Relaxed structures from a DFT study of interstitial C at the asymmetric 48.9° grain boundary (1 -4 0)/(-10 -2 7) (Σ51) in bcc Mo

They can include metastable forms and reference structures, such as a clean host or a free molecule. Learned potentials proposed many of the starting structures, and made any amorphous part.

The boundary with its guest (C2Mo255), relaxed in r2SCAN:
257
Lattice="9.4523 0 -0.0016 0 12.991 0.0032 -4.6458 -1.8645 33.1483" pbc="T T T"
Mo 0.78 4.015 0.212
Mo 3.937 4.016 0.21
Mo 7.09 4.011 0.205
Mo 2.362 12.032 0.576
Mo 5.515 12.033 0.554
Mo 8.667 12.033 0.556
Mo 0.793 7.072 0.952
Mo 3.94 7.068 0.951
Mo 7.095 7.058 0.966
Mo 2.356 2.105 1.349
Mo 5.512 2.102 1.358
Mo 8.661 2.099 1.359
Mo 0.787 10.127 1.693
Mo 3.931 10.125 1.695
Mo 7.09 10.118 1.706
Mo 8.666 5.149 2.137
Mo 2.365 5.16 2.102
Mo 5.519 5.154 2.129
Mo 0.78 0.193 2.505
Mo 3.935 0.194 2.486
Mo 7.089 0.2 2.459
Mo 5.522 8.201 2.845
Mo 2.367 8.216 2.856
Mo 8.671 8.204 2.854
Mo 0.773 3.257 3.283
Mo 3.931 3.255 3.264
Mo 7.085 3.254 3.273
Mo 2.356 11.288 3.633
Mo 5.501 11.278 3.559
Mo 8.67 11.271 3.588
Mo 0.781 6.323 4.011
Mo 3.957 6.297 4.028
Mo 7.1 6.276 4.082
Mo 5.5 1.339 4.399
Mo 8.667 1.328 4.427
Mo 2.345 1.353 4.405
Mo 7.092 9.315 4.722
Mo 0.798 9.394 4.695
Mo 3.922 9.361 4.722
Mo 2.369 4.429 5.094
Mo 5.51 4.405 5.217
Mo 8.647 4.403 5.23
Mo 7.072 12.456 5.409
Mo 3.943 12.436 5.529
Mo 0.787 12.434 5.588
Mo 5.542 7.416 5.912
Mo 2.437 7.459 5.892
Mo -0.815 7.462 5.963
Mo 3.947 2.426 6.252
Mo 7.049 2.423 6.263
Mo 0.66 2.486 6.354
Mo 5.481 10.482 6.441
Mo -0.903 10.518 6.554
Mo 2.408 10.673 6.766
Mo 0.851 5.691 7.007
Mo 4.015 5.655 7.192
Mo 7.215 5.487 7.378
Mo 2.461 0.61 7.47
Mo 0.911 8.73 7.506
C 7.166 11.943 7.511
Mo -0.754 0.406 7.599
Mo 5.602 0.372 7.782
Mo 2.35 3.617 7.835
Mo 3.946 8.678 7.809
Mo 5.316 3.456 8.155
Mo 6.583 8.007 8.325
Mo 6.109 10.64 8.745
Mo 7.72 2.676 8.766
Mo -0.408 7.349 9.106
Mo -0.741 10.313 9.125
Mo 0.138 4.693 9.25
Mo 0.79 2.076 9.391
Mo 1.304 12.384 9.405
Mo 2.374 7.066 9.503
Mo 1.86 9.786 9.679
Mo 3.506 1.758 9.811
Mo 3.918 12.133 9.87
Mo 2.992 4.509 9.999
Mo 5.028 6.739 10.139
Mo 4.451 9.364 10.311
Mo 6.088 1.387 10.494
Mo 5.623 4.093 10.558
Mo 7.593 6.309 10.927
Mo 7.133 8.968 10.906
Mo 6.602 11.741 10.861
Mo -0.767 0.949 11.192
Mo -1.264 3.645 11.162
Mo -0.223 11.324 11.424
Mo 0.301 8.596 11.496
Mo 0.816 5.958 11.6
Mo 1.902 0.594 11.827
Mo 1.368 3.257 11.757
Mo 2.412 10.929 11.989
Mo 2.925 8.208 12.109
Mo 3.448 5.594 12.242
Mo 4.478 0.242 12.441
Mo 3.991 2.869 12.358
Mo 5.013 10.547 12.631
Mo 5.544 7.843 12.747
Mo 6.07 5.199 12.894
Mo 6.598 2.493 13.012
Mo 7.118 -0.143 13.146
Mo -1.797 10.132 13.287
Mo -1.281 7.462 13.399
Mo -0.749 4.797 13.522
Mo -0.214 2.113 13.642
Mo 0.305 -0.543 13.776
Mo 0.828 9.76 13.903
Mo 1.345 7.092 14.026
Mo 1.883 4.417 14.15
Mo 2.403 1.739 14.275
Mo 2.928 12.064 14.398
Mo 3.443 9.386 14.54
Mo 3.973 6.715 14.67
Mo 4.499 4.039 14.781
Mo 5.021 1.365 14.911
Mo 5.548 11.687 15.036
Mo 6.068 9.007 15.171
Mo 6.606 6.329 15.297
Mo 7.129 3.652 15.427
Mo -1.795 0.981 15.557
Mo -1.271 11.298 15.691
Mo -0.75 8.62 15.824
Mo -0.222 5.951 15.934
Mo 0.3 3.279 16.069
Mo 0.832 0.601 16.188
Mo 1.347 10.92 16.324
Mo 1.876 8.245 16.451
Mo 2.4 5.567 16.574
Mo 2.925 2.89 16.697
Mo 3.454 0.215 16.824
Mo 3.969 10.534 16.96
Mo 4.501 7.856 17.079
Mo 5.022 5.184 17.214
Mo 5.551 2.515 17.324
Mo 6.072 -0.163 17.457
Mo 6.596 10.153 17.591
Mo -2.328 7.483 17.721
Mo -1.805 4.806 17.851
Mo -1.267 2.128 17.977
Mo -0.747 -0.553 18.112
Mo -0.22 9.77 18.237
Mo 0.302 7.096 18.367
Mo 0.828 4.42 18.478
Mo 1.358 1.749 18.608
Mo 1.873 -0.929 18.75
Mo 2.398 9.396 18.873
Mo 2.918 6.718 18.998
Mo 3.456 4.042 19.122
Mo 3.973 1.375 19.245
Mo 4.496 11.678 19.372
Mo 5.015 9.022 19.506
Mo 5.55 6.338 19.626
Mo 6.082 3.673 19.749
Mo 6.598 1.003 19.861
Mo -2.317 11.278 20.002
Mo -1.797 8.642 20.136
Mo -1.269 5.936 20.254
Mo -0.743 3.292 20.401
Mo -0.213 0.588 20.517
Mo 0.323 10.893 20.707
Mo 0.81 8.266 20.79
Mo 1.353 5.54 20.906
Mo 1.875 2.927 21.039
Mo 2.389 0.206 21.159
Mo 2.898 10.541 21.321
Mo 3.433 7.878 21.391
Mo 3.985 5.177 21.548
Mo 5.024 -0.189 21.724
Mo 4.5 2.539 21.652
Mo 6.065 7.49 21.986
Mo 5.568 10.186 21.956
Mo -2.333 2.167 22.242
Mo -2.792 4.826 22.221
Mo -1.802 -0.606 22.287
Mo -0.822 7.042 22.59
Mo -1.287 9.748 22.654
Mo 0.35 1.771 22.837
Mo -0.227 4.396 23.009
Mo 1.809 6.626 23.149
Mo 0.883 -0.999 23.278
Mo 1.295 9.377 23.337
Mo 2.941 1.348 23.469
Mo 2.427 4.069 23.645
Mo 3.497 -1.249 23.743
Mo 4.011 9.059 23.756
Mo 4.663 6.441 23.898
Mo 5.542 0.822 24.023
Mo 5.209 3.785 24.042
Mo -1.308 0.495 24.403
Mo -2.919 8.459 24.382
Mo -1.782 3.128 24.823
Mo -0.515 7.679 24.993
Mo 0.855 2.456 25.339
Mo 2.451 7.518 25.313
Mo -0.801 10.762 25.366
Mo 5.555 10.728 25.549
C -2.36 -0.817 25.639
Mo 3.89 2.405 25.642
Mo 2.34 10.525 25.678
Mo -2.414 5.648 25.77
Mo 0.785 5.479 25.956
Mo 3.95 5.444 26.141
Mo 2.393 0.462 26.382
Mo 5.704 0.617 26.594
Mo -0.68 0.653 26.707
Mo 4.141 8.649 26.794
Mo -2.248 8.712 26.885
Mo 0.854 8.709 26.896
Mo -0.741 3.718 27.236
Mo 5.616 3.673 27.185
Mo 2.364 3.675 27.256
Mo 0.858 -1.301 27.619
Mo 4.014 -1.299 27.56
Mo -2.271 -1.322 27.739
Mo -3.846 6.732 27.918
Mo -0.709 6.73 27.931
Mo 2.432 6.706 28.054
Mo -2.291 1.82 28.426
Mo 0.879 1.774 28.426
Mo 4.003 1.741 28.453
Mo -3.867 9.806 28.721
Mo -0.699 9.796 28.749
Mo 2.456 9.782 28.743
Mo 0.844 4.838 29.12
Mo 4.02 4.812 29.137
Mo -2.299 4.859 29.066
Mo 2.445 -0.154 29.515
Mo -3.87 -0.136 29.56
Mo -0.7 -0.143 29.589
Mo -2.284 7.881 29.875
Mo 0.869 7.88 29.884
Mo 4.028 7.878 29.865
Mo -3.871 2.931 30.294
Mo -0.721 2.933 30.303
Mo 2.434 2.919 30.292
Mo 4.021 10.942 30.643
Mo -2.288 10.934 30.689
Mo 0.866 10.941 30.662
Mo -3.865 5.986 31.011
Mo -0.718 5.981 31.019
Mo 2.435 5.975 31.046
Mo -2.289 1.017 31.442
Mo 0.87 1.01 31.453
Mo 4.014 1.008 31.455
Mo -3.86 9.036 31.789
Mo -0.711 9.032 31.79
Mo 2.445 9.03 31.799
Mo -2.294 4.077 32.182
Mo 0.861 4.067 32.197
Mo 4.008 4.063 32.196
Mo -3.866 -0.898 32.592
Mo -0.714 -0.899 32.594
Mo 2.438 -0.898 32.572
Mo -2.289 7.124 32.943
Mo 0.864 7.119 32.938
Mo 4.02 7.12 32.936
